Relaxed structures from a DFT study of these cases:
- the reaction Co(hfac)* + Hhfac(g) → Co(hfac)2* + H* (on O) at a top Co atom (originally bonded to 5 O) on bare CoO(100)
- the reaction Co(hfac)2* + 2 H* (on O) → Co vacancy holding 2 H + Co(hfac)2(g) at a top Co atom (originally bonded to 5 O) on bare CoO(100)
- the reaction Co* + 2 Hhfac(g) → Co vacancy holding 2 H + Co(hfac)2(g) at a top Co atom (originally bonded to 5 O) on bare CoO(100)
- the etch reaction CoO(s) + 2 Hhfac(g) → Co(hfac)2(g) + H2O(g) of bulk CoO (Fm-3m)
- a top Co atom (originally bonded to 5 O) carrying 1 hfac (the surface has 1 H on its O atoms) on bare CoO(100)
- a top Co atom (originally bonded to 5 O) carrying 2 hfac (the surface has 2 H on its O atoms) on bare CoO(100)

They can include metastable forms and reference structures, such as a clean host or a free molecule. Learned potentials proposed many of the starting structures, and made any amorphous part.

A slab (C10Co64F12H4O68, net moment 0.6 μB), relaxed in r2SCAN+rVV10 with the first 32 atoms held:
158
Lattice="11.9444 0 0 2.9861 11.9028 0 0 0 25" pbc="T T F"
Co 1.493 1.45 6.023
Co 4.479 1.45 6.024
Co 7.465 1.45 6.023
Co 10.451 1.45 6.024
O 2.986 2.96 6
O 5.972 2.96 6
O 8.958 2.96 6
O 11.944 2.96 6
Co 1.493 4.425 6.023
Co 4.479 4.425 6.024
Co 7.465 4.425 6.024
Co 10.452 4.425 6.024
O 2.986 5.935 6
O 5.972 5.935 6
O 8.958 5.935 6
O 11.944 5.935 6
Co 4.479 7.401 6.023
Co 7.465 7.401 6.024
Co 10.451 7.401 6.024
Co 13.438 7.401 6.024
O 2.986 8.911 6
O 5.972 8.911 6
O 8.958 8.911 6
O 11.944 8.911 6
Co 4.479 10.377 6.023
Co 7.465 10.377 6.024
Co 10.451 10.377 6.023
Co 13.438 10.377 6.024
O 2.986 11.887 6
O 5.972 11.887 6
O 8.958 11.887 6
O 11.944 11.887 6
Co 2.975 0.022 8.094
Co 5.966 0.022 8.09
Co 8.957 0.028 8.095
Co 11.946 0.027 8.096
O 1.494 1.516 8.124
O 4.47 1.512 8.118
O 7.467 1.511 8.104
O 10.464 1.523 8.121
Co 2.984 3.004 8.106
Co 5.968 2.995 8.098
Co 8.968 2.998 8.096
Co 11.96 3.005 8.118
O 1.488 4.489 8.106
O 4.484 4.478 8.132
O 7.474 4.486 8.105
O 10.472 4.497 8.129
Co 2.979 5.968 8.085
Co 5.966 5.963 8.096
Co 8.967 5.971 8.097
Co 11.968 5.972 8.123
O 4.475 7.476 8.096
O 7.467 7.46 8.112
O 10.472 7.455 8.125
O 13.428 7.479 8.131
Co 2.972 8.943 8.111
Co 5.963 8.941 8.102
Co 8.956 8.943 8.091
Co 11.951 8.949 8.109
O 4.461 10.429 8.122
O 7.449 10.434 8.109
O 10.447 10.434 8.111
O 13.434 10.445 8.12
O 2.969 5.972 10.106
O 2.982 0.011 10.184
O 5.966 0.021 10.178
O 8.949 0.036 10.188
O 11.943 0.023 10.191
Co 1.494 1.515 10.243
Co 4.471 1.513 10.219
Co 7.465 1.508 10.209
Co 10.466 1.517 10.223
O 2.958 3.006 10.235
O 5.979 2.981 10.183
O 8.976 2.982 10.193
Co 7.475 4.474 10.192
Co 10.476 4.486 10.233
O 5.974 5.984 10.177
O 8.965 5.965 10.186
Co 4.43 7.417 10.192
Co 7.446 7.456 10.22
Co 10.448 7.472 10.209
O 5.93 8.926 10.215
O 8.93 8.95 10.178
O 11.937 8.96 10.216
Co 4.47 10.427 10.224
Co 7.451 10.436 10.198
Co 10.438 10.442 10.205
Co 13.421 10.441 10.214
O 11.993 3.036 10.255
Co 1.556 4.524 10.29
Co 4.444 4.53 10.283
O 11.988 5.964 10.293
Co 13.457 7.425 10.297
O 2.964 8.94 10.254
Co 2.971 0.038 12.296
Co 5.968 0.055 12.293
Co 8.948 0.077 12.316
Co 11.952 0.067 12.303
O 1.49 1.461 12.311
O 4.473 1.461 12.312
O 7.477 1.531 12.32
O 10.436 1.558 12.323
Co 3.115 2.992 12.329
Co 6.036 2.973 12.294
Co 8.964 3.048 12.297
O 4.639 4.355 12.311
O 7.522 4.496 12.278
O 10.44 4.519 12.309
Co 6.012 5.862 12.276
Co 8.934 6.022 12.291
O 4.545 7.409 12.256
O 7.415 7.476 12.309
O 10.345 7.528 12.255
O 13.294 7.638 12.346
Co 6.036 9.011 12.306
Co 8.916 8.991 12.29
Co 2.944 9.086 12.336
Co 11.874 9.079 12.337
O 4.503 10.424 12.299
O 7.48 10.467 12.27
O 10.414 10.496 12.275
O 13.433 10.574 12.265
Co 11.864 2.975 12.371
Co 11.811 6.062 12.355
O 1.466 4.278 12.525
H 3.835 6.886 12.66
H 1.763 4.759 13.32
Co 13.353 7.443 14.307
O 11.745 6.246 14.538
O 3.069 8.619 14.5
O 12.117 9.061 14.531
O 2.543 5.823 14.596
F 6.222 9.301 14.679
F 8.6 5.496 14.762
F 3.548 3.432 14.902
F 9.134 10.525 15.022
C 3.712 5.804 15.085
C 10.671 6.594 15.147
C 4.132 8.222 15.092
C 10.985 9.023 15.126
F 11.124 11.399 15.082
F 5.543 4.266 15.165
F 10.276 4.261 15.387
C 4.507 6.914 15.384
F 4.588 10.533 15.414
C 4.247 4.424 15.482
C 9.729 5.462 15.539
C 10.259 7.885 15.465
C 5.115 9.321 15.497
C 10.386 10.375 15.519
H 5.459 6.749 15.873
H 9.328 8.01 16.003
F 5.584 9.142 16.739
F 4.142 4.25 16.811
F 9.303 5.577 16.806
F 10.282 10.487 16.855

A slab (C10Co64F12H4O68), relaxed in r2SCAN+rVV10 with the first 32 atoms held:
158
Lattice="11.9444 0 0 2.9861 11.9028 0 0 0 25" pbc="T T F"
Co 1.493 1.45 6.023
Co 4.479 1.45 6.024
Co 7.465 1.45 6.023
Co 10.451 1.45 6.024
O 2.986 2.96 6
O 5.972 2.96 6
O 8.958 2.96 6
O 11.944 2.96 6
Co 1.493 4.425 6.023
Co 4.479 4.425 6.024
Co 7.465 4.425 6.024
Co 10.452 4.425 6.024
O 2.986 5.935 6
O 5.972 5.935 6
O 8.958 5.935 6
O 11.944 5.935 6
Co 4.479 7.401 6.023
Co 7.465 7.401 6.024
Co 10.451 7.401 6.024
Co 13.438 7.401 6.024
O 2.986 8.911 6
O 5.972 8.911 6
O 8.958 8.911 6
O 11.944 8.911 6
Co 4.479 10.377 6.023
Co 7.465 10.377 6.024
Co 10.451 10.377 6.023
Co 13.438 10.377 6.024
O 2.986 11.887 6
O 5.972 11.887 6
O 8.958 11.887 6
O 11.944 11.887 6
Co 2.986 0.025 8.1
Co 5.974 0.021 8.096
Co 8.963 0.023 8.094
Co 11.948 0.025 8.1
O 1.503 1.521 8.128
O 4.484 1.515 8.122
O 7.459 1.523 8.116
O 10.454 1.513 8.112
Co 2.998 3.002 8.103
Co 5.967 3.003 8.111
Co 8.954 2.997 8.096
Co 11.942 2.998 8.107
O 1.491 4.48 8.121
O 4.487 4.483 8.109
O 7.454 4.495 8.126
O 10.445 4.49 8.11
Co 2.993 5.98 8.091
Co 5.955 5.975 8.106
Co 8.95 5.973 8.095
Co 11.948 5.979 8.084
O 4.482 7.48 8.119
O 7.445 7.46 8.124
O 10.444 7.465 8.103
O 13.444 7.476 8.127
Co 2.993 8.943 8.122
Co 5.96 8.945 8.115
Co 11.956 8.945 8.104
Co 8.953 8.955 8.084
O 4.474 10.435 8.134
O 7.453 10.435 8.116
O 10.461 10.44 8.108
O 13.457 10.432 8.122
O 3.016 5.991 10.145
O 3.001 0.031 10.201
O 5.986 0.028 10.193
O 8.954 0.036 10.187
O 11.937 0.022 10.201
Co 1.493 1.532 10.214
Co 4.496 1.525 10.231
Co 7.46 1.521 10.215
Co 10.457 1.514 10.223
O 8.946 2.987 10.205
O 11.931 3.009 10.215
O 5.949 3.053 10.244
Co 1.53 4.514 10.201
Co 7.459 4.49 10.229
Co 10.449 4.479 10.2
O 8.938 5.972 10.188
O 11.925 5.992 10.171
Co 7.478 7.481 10.21
Co 10.436 7.493 10.182
O 5.955 8.916 10.248
O 11.969 8.943 10.204
O 8.959 8.98 10.171
Co 4.488 10.45 10.234
Co 10.469 10.445 10.213
Co 13.436 10.441 10.211
Co 7.467 10.45 10.212
O 3.036 3.029 10.252
Co 4.435 4.538 10.25
O 5.916 5.971 10.255
Co 4.445 7.441 10.29
Co 13.477 7.428 10.268
O 3.017 8.929 10.319
O 1.409 4.462 12.204
Co 11.831 6.028 12.175
Co 0.017 0.07 12.309
Co 2.999 0.088 12.31
Co 5.986 0.065 12.296
Co 8.969 0.074 12.301
O 1.479 1.533 12.271
O 4.511 1.506 12.298
O 7.499 1.514 12.327
O 10.454 1.546 12.332
Co 2.996 2.985 12.33
Co 9.01 3.039 12.303
O 7.539 4.492 12.338
O 10.43 4.53 12.289
Co 6.225 6.017 12.263
Co 9.017 6.034 12.329
O 7.581 7.517 12.286
O 10.447 7.531 12.261
O 13.354 7.503 12.347
Co 9.001 9.017 12.283
Co 11.932 9.014 12.326
Co 6.052 9.116 12.33
O 4.504 10.525 12.309
O 7.505 10.481 12.317
O 10.454 10.483 12.311
O 13.401 10.515 12.279
Co 6.116 2.958 12.365
Co 11.931 3.007 12.4
Co 2.918 9.093 12.362
O 4.815 7.526 12.519
O 4.674 4.371 12.557
Co 2.075 5.906 13.283
H 4.342 7.347 13.349
H 4.436 4.699 13.441
O 2.955 8.804 14.322
O 2.554 3.306 14.374
O 12.373 5.603 14.515
O 3.539 6.072 14.608
F 2.813 0.692 14.731
C 1.521 2.719 14.751
C 11.739 4.56 14.823
F 9.771 5.937 14.787
F 0.657 0.459 14.888
C 12.15 3.218 14.879
F 12.056 9.243 14.923
F 9.449 3.799 14.998
C 1.694 1.256 15.224
H 11.408 2.515 15.236
C 10.292 4.808 15.302
C 2.321 8.574 15.371
F 13.458 10.819 15.43
C 13.132 9.556 15.702
C 3.227 6.36 15.813
C 2.545 7.487 16.235
F 4.55 4.5 16.449
F 1.795 1.225 16.559
F 10.279 4.944 16.636
C 3.547 5.28 16.853
F 12.728 9.488 16.972
F 2.466 4.5 17.059
H 2.161 7.523 17.244
F 3.88 5.814 18.038

A slab (C10Co64F12H4O68, net moment 0.3 μB), relaxed in r2SCAN+rVV10 with the first 32 atoms held:
158
Lattice="11.9444 0 0 2.9861 11.9028 0 0 0 25" pbc="T T F"
Co 1.493 1.45 6.023
Co 4.479 1.45 6.024
Co 7.465 1.45 6.023
Co 10.451 1.45 6.024
O 2.986 2.96 6
O 5.972 2.96 6
O 8.958 2.96 6
O 11.944 2.96 6
Co 1.493 4.425 6.023
Co 4.479 4.425 6.024
Co 7.465 4.425 6.024
Co 10.452 4.425 6.024
O 2.986 5.935 6
O 5.972 5.935 6
O 8.958 5.935 6
O 11.944 5.935 6
Co 4.479 7.401 6.023
Co 7.465 7.401 6.024
Co 10.451 7.401 6.024
Co 13.438 7.401 6.024
O 2.986 8.911 6
O 5.972 8.911 6
O 8.958 8.911 6
O 11.944 8.911 6
Co 4.479 10.377 6.023
Co 7.465 10.377 6.024
Co 10.451 10.377 6.023
Co 13.438 10.377 6.024
O 2.986 11.887 6
O 5.972 11.887 6
O 8.958 11.887 6
O 11.944 11.887 6
Co 2.975 0.023 8.092
Co 5.967 0.023 8.092
Co 8.954 0.029 8.093
Co 11.942 0.026 8.098
O 1.493 1.515 8.126
O 4.472 1.513 8.117
O 7.468 1.513 8.102
O 10.462 1.525 8.12
Co 2.983 3.004 8.107
Co 5.969 2.998 8.097
Co 8.967 3 8.096
Co 11.961 3.006 8.117
O 1.486 4.489 8.107
O 4.482 4.475 8.135
O 7.472 4.487 8.107
O 10.469 4.498 8.131
Co 2.982 5.966 8.088
Co 5.968 5.963 8.1
Co 8.968 5.974 8.095
Co 11.968 5.974 8.115
O 4.482 7.471 8.101
O 7.47 7.46 8.114
O 10.474 7.46 8.125
O 13.429 7.48 8.127
Co 2.977 8.942 8.107
Co 5.963 8.939 8.102
Co 8.955 8.945 8.094
Co 11.95 8.951 8.11
O 4.463 10.43 8.119
O 7.449 10.434 8.11
O 10.446 10.433 8.114
O 13.432 10.444 8.116
O 2.968 5.978 10.119
O 2.979 0.013 10.181
O 5.962 0.028 10.183
O 8.933 0.041 10.185
O 11.925 0.02 10.193
Co 1.489 1.513 10.245
Co 4.472 1.514 10.217
Co 7.466 1.514 10.209
Co 10.463 1.521 10.223
O 2.965 3.008 10.229
O 5.989 2.979 10.183
O 8.979 2.991 10.194
O 11.999 3.044 10.248
Co 7.494 4.483 10.197
Co 10.483 4.491 10.231
O 5.987 5.967 10.195
O 8.978 5.98 10.188
Co 4.436 7.409 10.211
Co 7.447 7.459 10.222
Co 10.441 7.488 10.207
O 2.966 8.942 10.237
O 5.927 8.913 10.216
O 8.925 8.958 10.192
O 11.935 8.955 10.23
Co 4.467 10.433 10.215
Co 7.446 10.441 10.197
Co 10.431 10.446 10.215
Co 13.402 10.449 10.209
Co 1.568 4.521 10.288
Co 4.459 4.53 10.289
O 11.999 5.972 10.276
Co 13.465 7.441 10.284
Co 2.964 0.046 12.292
Co 11.935 0.048 12.305
Co 5.968 0.073 12.297
Co 8.941 0.103 12.308
O 1.47 1.424 12.299
O 4.477 1.469 12.32
O 7.483 1.551 12.334
O 10.435 1.569 12.321
Co 3.185 3.005 12.322
Co 6.074 3 12.268
Co 8.994 3.067 12.306
O 4.677 4.374 12.307
O 7.574 4.53 12.283
O 10.48 4.542 12.292
Co 6.04 5.902 12.318
Co 8.942 6.047 12.292
Co 11.828 6.096 12.292
O 4.488 7.421 12.302
O 7.4 7.498 12.335
O 10.341 7.538 12.271
Co 6.026 9.034 12.287
Co 8.897 9.008 12.314
Co 2.912 9.093 12.293
O 4.494 10.402 12.295
O 7.452 10.485 12.272
O 10.397 10.511 12.297
O 13.38 10.571 12.267
Co 11.898 2.962 12.368
O 13.285 7.64 12.372
Co 11.841 9.087 12.358
O 1.563 4.195 12.537
H 3.799 6.819 12.625
H 1.664 4.724 13.34
Co 13.453 7.554 14.32
O 12.186 5.902 14.384
O 2.784 9.13 14.5
O 11.819 8.676 14.656
F 8.662 9.369 14.705
F 6.174 5.592 14.82
O 2.987 6.317 14.842
F 11.368 3.5 14.95
F 9.323 4.242 15.026
C 11.082 5.863 15.043
F 5.766 10.573 15.004
F 3.786 11.474 15.019
C 3.892 9.094 15.126
C 10.725 8.276 15.181
C 4.109 6.666 15.301
C 10.587 4.474 15.445
C 10.329 6.961 15.434
F 4.538 4.329 15.494
C 4.587 7.961 15.527
C 4.508 10.454 15.486
F 10.273 10.585 15.51
C 5.081 5.526 15.64
C 9.737 9.374 15.563
H 9.401 6.793 15.965
H 5.548 8.082 16.01
F 10.577 4.336 16.782
F 9.22 9.187 16.786
F 4.591 10.587 16.82
F 5.55 5.635 16.892

A slab (C10Co64F12H4O68), relaxed in r2SCAN+rVV10 with the first 32 atoms held:
158
Lattice="11.9444 0 0 2.9861 11.9028 0 0 0 25" pbc="T T F"
Co 1.493 1.45 6.023
Co 4.479 1.45 6.024
Co 7.465 1.45 6.023
Co 10.451 1.45 6.024
O 2.986 2.96 6
O 5.972 2.96 6
O 8.958 2.96 6
O 11.944 2.96 6
Co 1.493 4.425 6.023
Co 4.479 4.425 6.024
Co 7.465 4.425 6.024
Co 10.452 4.425 6.024
O 2.986 5.935 6
O 5.972 5.935 6
O 8.958 5.935 6
O 11.944 5.935 6
Co 4.479 7.401 6.023
Co 7.465 7.401 6.024
Co 10.451 7.401 6.024
Co 13.438 7.401 6.024
O 2.986 8.911 6
O 5.972 8.911 6
O 8.958 8.911 6
O 11.944 8.911 6
Co 4.479 10.377 6.023
Co 7.465 10.377 6.024
Co 10.451 10.377 6.023
Co 13.438 10.377 6.024
O 2.986 11.887 6
O 5.972 11.887 6
O 8.958 11.887 6
O 11.944 11.887 6
Co 2.985 0.025 8.099
Co 5.969 0.02 8.097
Co 8.957 0.024 8.094
Co 11.943 0.026 8.098
O 1.499 1.525 8.128
O 4.471 1.528 8.123
O 7.457 1.513 8.113
O 10.457 1.519 8.118
Co 2.984 3.006 8.116
Co 5.965 3.001 8.105
Co 8.961 2.996 8.091
Co 11.953 3.006 8.111
O 1.496 4.475 8.126
O 4.473 4.482 8.134
O 7.464 4.484 8.108
O 10.465 4.492 8.124
Co 2.98 5.974 8.094
Co 5.966 5.971 8.087
Co 8.965 5.971 8.093
Co 11.962 5.97 8.11
O 4.478 7.48 8.122
O 7.466 7.46 8.102
O 10.468 7.459 8.121
O 13.434 7.473 8.108
Co 2.973 8.947 8.11
Co 11.952 8.941 8.116
Co 5.969 8.952 8.104
Co 8.963 8.951 8.086
O 4.46 10.439 8.126
O 7.461 10.443 8.107
O 10.462 10.434 8.113
O 13.437 10.439 8.123
O 2.958 5.996 10.15
O 3.002 0.049 10.191
O 5.972 0.017 10.193
O 8.945 0.02 10.195
O 11.937 0.04 10.197
Co 1.489 1.525 10.23
Co 4.485 1.526 10.225
Co 7.455 1.511 10.214
Co 10.459 1.516 10.214
O 5.957 3.014 10.219
O 8.964 2.968 10.184
O 11.968 3.061 10.24
Co 7.472 4.471 10.197
Co 10.454 4.49 10.227
O 5.985 5.97 10.179
O 8.964 5.969 10.177
O 11.993 5.994 10.248
Co 4.441 7.448 10.214
Co 7.472 7.487 10.18
Co 10.438 7.47 10.216
O 5.969 8.962 10.202
O 8.961 8.967 10.18
Co 4.483 10.439 10.211
Co 7.452 10.442 10.219
Co 10.452 10.439 10.211
Co 13.418 10.446 10.221
O 2.966 3.036 10.316
Co 1.537 4.538 10.283
Co 4.439 4.533 10.259
Co 13.464 7.44 10.269
O 2.922 8.941 10.272
O 11.955 8.909 10.256
Co 6.079 5.991 12.185
O 4.533 7.553 12.223
Co 2.989 0.037 12.294
Co 11.947 0.03 12.307
Co 5.978 0.059 12.301
Co 8.96 0.091 12.296
O 1.488 1.49 12.309
O 4.534 1.487 12.312
O 7.478 1.539 12.317
O 10.436 1.524 12.325
Co 11.888 2.899 12.324
Co 6.01 3.021 12.343
Co 8.926 3.038 12.288
O 4.588 4.511 12.347
O 7.486 4.495 12.294
O 10.354 4.497 12.294
Co 8.905 6.005 12.322
Co 11.706 6.037 12.294
O 7.459 7.485 12.253
O 10.346 7.505 12.303
Co 2.983 9.013 12.326
Co 8.924 9 12.271
O 4.502 10.487 12.253
O 7.466 10.454 12.315
O 10.42 10.498 12.32
O 13.42 10.499 12.298
Co 3.08 2.881 12.374
Co 5.986 8.992 12.398
Co 11.869 9.13 12.357
O 1.171 4.5 12.472
O 13.157 7.594 12.618
H 1.666 4.667 13.291
Co 3.895 6.089 13.295
H 13.479 7.372 13.509
O 3.006 3.345 14.306
O 3.372 8.8 14.359
O 5.507 6.45 14.542
O 2.43 6.036 14.623
F 8.114 6.14 14.795
C 6.135 7.501 14.832
C 4.417 9.361 14.75
F 3.156 11.406 14.754
F 5.842 2.92 14.95
C 5.724 8.844 14.878
F 5.313 11.605 14.923
F 8.421 8.276 15.017
H 6.47 9.543 15.234
C 4.264 10.819 15.245
C 7.585 7.261 15.314
F 4.459 1.307 15.396
C 3.611 3.537 15.38
C 4.759 2.569 15.702
C 2.688 5.731 15.835
C 3.343 4.592 16.271
F 13.269 7.565 16.453
F 7.592 7.12 16.648
F 4.157 10.834 16.58
C 2.343 6.809 16.867
F 5.139 2.614 16.98
F 3.405 7.615 17.067
H 3.691 4.537 17.292
F 2.016 6.279 18.055
